Relaxed structures: Ba3Au on amorphous Al2O3

The learned potential PET-MAD made the oxide and the electrode by melting and quenching. DFT then relaxed the atoms toward forces of 0.1 eV/Å.

A periodic stack of oxide and electrode (Al58Au6Ba17O87), relaxed in r2SCAN:
168
Lattice="10.5 0 0 0 10.5 0 0 0 26.9528" pbc="T T T"
Al 2.692 5.918 0.296
O 6.103 3.397 0.366
Al 0.292 0.565 0.543
O 8.913 4.793 0.514
Al 5.718 1.706 0.622
O 6.128 5.886 0.616
O 3.947 1.369 0.731
O 3.416 4.188 0.654
O 1.618 9.868 0.925
Al 3.448 10.132 0.892
Al 2.734 2.632 0.988
Al 7.23 4.598 1.125
O 1.011 5.967 1.111
Al 0.986 7.918 1.115
Al 5.527 7.547 1.189
O 9.655 8.049 1.259
O 3.869 6.715 1.558
O 4.839 9.393 1.7
Al 9.985 5.435 1.801
O 10.169 1.241 2.068
O 6.246 1.24 2.23
O 8.098 9.745 2.64
O 2.235 2.508 2.726
O 7.451 3.957 2.723
O 6.5 7.813 2.652
Al 6.265 9.97 2.75
O 8.722 6.204 2.829
O 1.748 7.818 2.757
Al 0.461 2.53 3.018
O 0.093 4.251 3.003
Al 8.335 7.96 2.967
Al 3.121 6.625 3.179
Al 9.218 0.451 3.446
Al 6.685 2.531 3.451
O 4.999 3.083 3.906
O 2.6 5.037 3.903
Al 3.233 3.307 4.036
Al 7.845 5.057 4.142
O 7.89 1.385 4.183
Al 1.087 8.506 4.198
O 10.235 9.662 4.343
O 4.088 7.481 4.4
Al 5.977 7.692 4.394
O 10.385 1.815 4.487
O 5.813 9.618 4.47
Al 0.658 5.069 4.595
O 6.355 5.929 4.679
O 7.903 7.968 4.751
O 0.846 6.901 5.042
O 9.356 5.161 5.117
O 2.308 9.409 5.077
O 7.111 3.488 5.176
O 3.449 2.135 5.508
Al 5.344 2.942 5.736
Al 2.802 0.497 5.819
O 1.16 3.806 5.78
Al 7.978 2.053 5.894
Al 3.557 8.248 5.99
Al 10.265 10.156 6.113
Al 0.159 2.367 6.165
Al 5.883 10.195 6.161
O 6.242 1.454 6.379
Al 5.898 5.907 6.44
Al 8.098 7.972 6.486
O 1.171 0.778 6.591
O 9.061 0.785 6.571
O 4.127 9.974 6.612
O 5.033 4.363 6.722
Al 0.665 7.239 6.807
O 9.883 8.523 6.824
O 9.165 3.203 6.886
Al 9.125 5.008 6.855
O 7.726 6.216 7.069
O 7.052 9.253 7.088
O 2.327 7.668 7.192
O 10.484 5.864 7.662
Ba 2.692 4.613 7.789
Ba 7.886 0.26 9.075
Ba 2.471 9.819 9.085
Ba 5.634 6.614 10.177
Ba 10.1 6.48 10.399
Au 5.007 9.596 11.049
Au 10.284 9.677 11.075
Ba 4.859 2.163 11.829
Ba 10.387 2.23 12.283
Ba 2.318 9.381 13.239
Ba 7.431 9.284 13.256
Ba 2.779 5.051 13.849
Au 7.571 1.898 13.911
Ba 7.235 5.051 14.198
Au 2.066 1.885 14.661
Ba 5.076 1.851 16.052
Ba 9.617 0.611 16.247
Au 6.66 9.463 16.498
Au 5.069 4.938 16.887
Ba 3.676 7.91 17.008
Ba 1.698 3.695 17.765
Ba 7.827 6.703 17.872
Al 5.106 4.012 19.238
O 0.523 2.161 19.533
O 3.381 8.204 19.587
Ba 6.215 10.388 19.673
O 0.595 4.822 19.824
O 6.465 7.321 19.966
O 8.764 10.358 20.157
Al 10.228 0.817 20.251
O 0.587 9.679 20.316
O 5.511 2.718 20.395
O 4.346 5.498 20.446
Al 4.73 7.313 20.435
Al 2.092 8.811 20.65
O 9.276 7.199 20.76
Al 0.182 6.091 20.928
Al 0.504 3.358 20.954
Al 9.46 9.016 21.155
Al 7.47 7.142 21.422
O 1.53 7.232 21.425
Al 3.472 4.518 21.595
O 9.824 1.967 21.727
O 2.213 3.217 21.661
O 4.917 8.581 21.666
O 6.881 0.852 21.998
Al 5.678 2.281 22.104
O 7.843 8.739 22.097
O 2.474 9.8 22.131
O 10.433 4.799 22.185
O 7.013 5.926 22.496
O 4.325 1.021 22.728
Al 8.316 1.788 22.651
O 4.495 3.56 22.717
O 10.262 9.33 22.787
Al 4.186 9.579 22.882
Al 3.062 2.264 23.03
O 7.178 3.1 22.953
O 3.08 5.55 23.012
Al 2.19 7.024 23.081
Al 7.125 9.955 23.103
Al 1.187 10.313 23.248
Al 7.075 4.722 23.704
O 1.52 1.46 23.761
Al 10.292 5.206 23.858
O 3.257 8.186 23.901
O 8.275 0.541 24.024
O 0.607 6.804 23.954
O 5.716 9.564 24.082
Al 4.006 4.656 24.279
Al 10.267 8.367 24.318
O 8.656 4.952 24.549
O 3.034 3.175 24.662
O 1.139 9.448 24.845
O 5.717 4.61 24.877
O 0.412 4.061 25.119
Al 1.452 2.615 25.173
O 8.934 8.085 25.3
Al 2.618 8.667 25.459
Al 8.202 0.907 25.762
O 3.711 5.695 25.764
Al 5.714 9.597 25.848
Al 9.286 4.023 25.928
O 8.818 2.43 26.07
O 3.948 9.572 26.193
O 6.472 0.677 26.31
Al 5.05 4.755 26.626
O 2.046 7.569 26.657
O 9.282 10.364 26.745
O 1.348 1.993 26.873
O 6.694 8.513 26.91
Al 8.581 8.657 26.879

A periodic stack of oxide and electrode (Al58Au6Ba17O87), relaxed in r2SCAN:
168
Lattice="10.5 0 0 0 10.5 0 0 0 26.997" pbc="T T T"
O 4.673 2.533 0.017
O 4 5.441 0
O 5.905 10.482 0.19
O 6.901 4.089 0.321
O 10.172 7.504 0.296
Al 5.822 8.781 0.361
Al 5.194 4.205 0.47
O 0.339 1.694 0.734
O 7.577 8.345 0.765
Al 0.592 3.475 0.942
Al 2.453 5.395 0.911
Al 5.796 1.442 1.039
O 4.421 8.429 1.346
O 1.103 9.408 1.261
Al 7.968 3.57 1.581
O 2.256 3.717 1.622
O 7.482 1.795 1.768
Al 0.971 0.531 2.015
O 9.721 3.963 1.965
Al 0.446 7.81 2.045
O 1.698 6.476 2.085
O 4.834 4.243 2.26
Al 7.783 7.827 2.449
O 4.808 1.587 2.528
Al 3.476 2.938 2.667
O 2.39 1.142 2.833
O 6.237 7.029 2.796
O 9.305 6.954 2.758
Al 8.192 0.613 2.923
O 7.604 4.68 2.919
O 10 0.501 3.041
Al 4.656 7.901 2.966
Al 5.967 5.279 3.178
O 7.639 9.402 3.327
Al 9.359 5.192 3.401
Al 3.896 0.418 3.489
O 3.793 6.609 3.782
Al 2 6.499 3.874
O 1.017 8.077 3.863
O 4.473 9.315 4.064
O 3.039 3.527 4.332
O 0.581 5.276 4.263
O 8.104 1.31 4.552
Al 10.007 0.814 4.838
O 5.799 5.373 4.904
O 10.496 2.52 5.02
O 3.946 1.138 5.083
O 8.738 4.883 5.206
Al 7.723 9.133 5.163
Al 1.477 3.479 5.3
Al 0.391 8.83 5.36
O 9.352 9.71 5.435
O 1.125 0.002 5.46
Al 4.218 6.059 5.638
O 7.613 7.494 5.636
Al 4.09 2.885 5.743
O 2.376 6.128 5.698
Al 7.289 5.8 5.784
Al 4.802 9.278 5.931
Al 7.097 1.471 6.021
Al 0.64 5.958 6.038
O 6.473 10.156 6.012
Al 9.407 3.488 6.108
Al 2.589 0.663 6.177
O 5.775 2.599 6.322
O 4.754 7.579 6.424
O 2.416 2.413 6.531
O 0.337 7.574 6.566
O 0.455 4.321 6.703
O 4.192 4.496 6.702
O 8.408 2.322 6.949
O 3.494 9.905 6.96
O 6.952 5.223 7.393
Al 5.689 3.996 7.712
Ba 2.449 8.022 8.415
Ba 2.369 3.786 8.791
Ba 6.87 7.433 8.777
Ba 8.347 2.595 9.644
Ba 4.082 0.467 10.902
Au 1.056 2.204 11.14
Au 4.517 7.712 11.241
Ba 10.473 5.364 11.623
Ba 5.322 4.546 11.845
Ba 9.822 10.192 12.195
Au 6.831 1.568 12.475
Au 9.12 3.153 13.21
Ba 2.671 6.89 14.023
Ba 5.653 9.408 14.108
Ba 1.84 2.486 14.311
Ba 8.123 6.243 14.61
Ba 7.415 2.323 15.662
Au 5.109 6.917 16.212
Au 7.011 5.097 17.45
Ba 2.843 9.162 17.66
Ba 4.218 4.101 18.268
Ba 10.453 4.797 18.259
Ba 6.67 8.126 18.91
Al 7.531 4.187 19.77
O 9.049 3.308 19.938
O 1.442 8.236 19.887
O 2.238 5.323 19.952
O 4.112 7.96 20.11
O 6.104 3.026 20.204
O 5.662 10.286 20.217
Al 2.617 7.013 20.352
O 1.069 2.661 20.713
Al 9.099 6.838 20.713
Al 6.386 1.29 20.779
O 2.812 10.474 20.793
O 10.422 0.262 20.888
O 8.431 8.518 20.935
Al 1.232 9.579 20.948
Al 9.785 2.132 21.014
O 7.661 5.652 20.989
Al 4.352 9.472 21.044
O 3.468 3.015 21.142
O 8.091 1.071 21.161
Al 2.031 4.113 21.205
Al 2.395 1.593 21.382
Al 8.889 10.046 21.581
Al 5.102 3.436 21.821
O 4.993 5.306 21.858
O 2.597 6.838 22.149
O 5.386 1.516 22.221
O 9.983 6.768 22.34
Al 6.795 5.391 22.515
O 6.825 3.592 22.588
O 4.45 8.833 22.739
O 1.079 9.05 22.657
O 9.819 2.776 22.772
Al 4.364 6.78 22.796
Al 1.087 7.305 22.947
O 1.69 1.196 22.966
O 1.815 4.14 22.993
O 6.188 6.858 23.348
O 9.221 10.199 23.357
Al 8.284 3.242 23.514
O 4.638 3.463 23.74
Al 0.97 2.641 23.814
O 8.299 5.028 23.843
Al 0.542 10.403 23.772
Al 5.67 2.035 23.875
Al 9.337 6.395 23.96
Al 3.187 4.307 24.188
Al 4.738 9.734 24.288
O 7.419 1.829 24.392
O 3.698 6.051 24.38
O 0.522 6.611 24.538
O 6.591 9.554 24.465
Al 8.075 0.164 24.666
O 4.529 0.936 24.715
Al 6.765 7.775 24.689
O 0.11 1.465 24.856
O 8.479 7.573 25.054
O 2.399 3.011 25.161
O 3.729 8.836 25.426
O 0.886 9.551 25.362
Al 3.437 1.74 25.922
Al 3.956 6.995 25.916
O 5.721 7.477 26.072
O 9.006 10.23 26.17
Al 0.304 0.55 26.317
Al 0.738 6.566 26.264
Al 2.284 9.227 26.504
O 2.291 7.31 26.631
Al 8.909 8.492 26.587
O 2.413 0.53 26.654
O 0.977 4.942 26.9

A periodic stack of oxide and electrode (Al58Au6Ba17O87), relaxed in r2SCAN:
168
Lattice="10.5 0 0 0 10.5 0 0 0 27.4363" pbc="T T T"
O 2.061 1.379 0.034
O 4.603 3.013 0.194
O 5.582 7.834 0.273
Al 1.514 8.469 0.26
O 7.987 9.91 0.322
Al 9.371 5.676 0.545
O 5.038 0.275 0.644
Al 3.749 1.589 0.638
Al 2.144 5.871 0.685
Al 4.401 9.093 0.797
Al 6.153 3.53 0.856
O 8.761 3.988 0.853
O 7.17 2.087 1.038
O 8.194 6.826 0.959
Al 6.759 0.397 1.121
Al 9.725 9.891 1.103
O 9.948 1.166 1.282
O 0.435 5.561 1.335
Al 6.544 6.739 1.376
O 2.466 7.436 1.561
O 1.092 9.714 1.56
Al 1.283 1.044 1.736
O 5.721 5.129 1.671
Al 8.967 2.555 1.96
O 2.64 4.84 2.216
O 3.027 1.712 2.28
O 4.039 9.267 2.543
O 9.395 9.088 2.669
O 0.161 3.09 2.811
Al 0.952 4.672 2.817
Al 4.279 5.16 2.766
O 6.741 10.14 2.772
O 6.581 7.507 2.93
Al 3.045 7.903 3.157
Al 7.805 8.761 3.332
O 8.051 2.492 3.426
O 0.94 0.672 3.531
O 4.229 6.673 3.666
Al 0.401 9.486 3.657
Al 5.168 10.07 3.679
Al 3.672 2.358 3.811
O 4.654 3.878 3.91
O 5.094 1.292 4.144
O 1.699 8.335 4.22
Al 0.636 2.19 4.313
Al 6.873 1.921 4.519
O 0.78 5.11 4.507
Al 5.826 7.366 4.561
O 2.234 2.897 4.73
O 7.673 8.151 4.985
O 5.107 8.931 4.986
O 9.946 9.539 5.145
O 7.509 0.636 5.473
Al 5.268 4.336 5.574
O 10.149 1.847 5.723
O 5.964 5.991 5.694
O 6.564 3.153 5.788
Al 2.232 4.515 5.825
Al 9.148 0.374 5.975
Al 10.296 5.408 5.978
Al 1.533 7.812 6.006
O 8.616 5.034 6.223
O 10.347 7.157 6.222
Al 8.969 8.308 6.227
O 2.369 6.289 6.27
O 3.835 4.167 6.502
O 0.759 4.122 6.875
Al 7.771 3.67 7.008
Al 7.345 6.208 7.034
O 1.815 9.103 7.106
O 8.806 9.742 7.331
Ba 6.073 9.941 7.279
Al 0.056 2.536 7.367
Al 2.38 0.122 7.771
O 8.875 2.685 7.922
O 6.776 4.765 7.997
O 0.954 1.212 8.055
Ba 4 5.99 8.28
Ba 10.004 10.028 9.595
Ba 7.301 3.289 10.343
Ba 4.186 0.266 11.293
Au 8.238 0.198 12.21
Ba 3.326 5.9 12.49
Ba 7.141 7.382 12.591
Ba 10.388 3.074 13.142
Au 7.178 4.135 13.496
Ba 0.272 9.101 13.888
Au 1.267 5.895 14.845
Ba 7.275 1.175 15.099
Au 5.501 5.646 15.134
Ba 3.686 2.838 15.202
Ba 3.912 8.313 15.725
Ba 8.659 5.369 16.555
Au 4.872 0.45 17.176
Ba 1.974 5.282 17.853
Au 5.144 5.583 17.866
O 9.069 7.091 18.433
Ba 6.915 8.291 18.625
Ba 0.803 0.586 18.85
Ba 5.106 2.561 19.565
Al 9.947 4.215 19.799
Al 9.936 7.353 19.884
O 0.632 8.667 20.098
O 2.695 4.232 20.213
O 0.371 5.802 20.296
Al 5.011 5.751 20.431
O 2.758 1.354 20.512
O 0.291 2.747 20.758
O 8.914 0.693 20.875
O 6.612 6.579 20.871
O 8.688 8.12 21.047
O 8.551 3.923 21.158
Al 2.03 5.613 21.24
Al 2.031 2.92 21.255
O 5.688 4.322 21.359
Al 9.255 2.269 21.54
O 3.669 6.497 21.459
Al 7.248 5.045 21.733
Al 1.22 8.677 21.721
Al 8.965 9.724 21.783
Al 3.265 0.621 22.041
O 2.826 9.355 22.066
Al 7.156 7.702 22.171
O 1.386 7.022 22.349
O 1.667 4.346 22.477
Al 3.75 7.839 22.673
O 5.462 8.291 22.686
O 0.02 9.564 22.693
O 2.745 2.161 22.83
O 4.823 0.56 22.897
O 7.591 9.426 22.876
O 7.713 6.222 23.143
O 9.311 2.017 23.306
Al 5.994 9.832 23.605
Al 0.809 6.061 23.738
Al 2.551 3.654 23.936
O 9.943 4.928 23.943
Al 4.867 1.704 24.36
Al 10.107 3.234 24.402
O 3.123 7.916 24.404
O 6.572 1.033 24.547
O 10.232 7.447 24.462
Al 0.051 9.249 24.452
Al 8.32 1.193 24.639
O 2.214 5.354 24.566
O 4.241 3.38 24.738
Al 8.774 6.327 24.659
O 1.241 2.712 24.926
O 1.48 10.07 25.116
O 9.097 10.125 25.118
O 5.272 9.166 25.186
O 3.625 0.823 25.32
Al 3.389 9.48 25.313
O 4.915 6.191 25.491
O 8.9 2.605 25.624
Al 3.05 6.462 25.631
O 7.647 7.647 25.581
Al 1.895 1.226 25.701
Al 5.87 7.618 25.874
Al 4.721 4.402 26.202
O 9.032 5.402 26.224
Al 8.583 8.924 26.404
Al 8.213 3.874 26.581
O 6.505 4.191 26.64
O 1.675 6.982 26.706
O 3.312 5.175 26.995
O 3.105 9.152 27.055
O 10.197 8.771 27.18
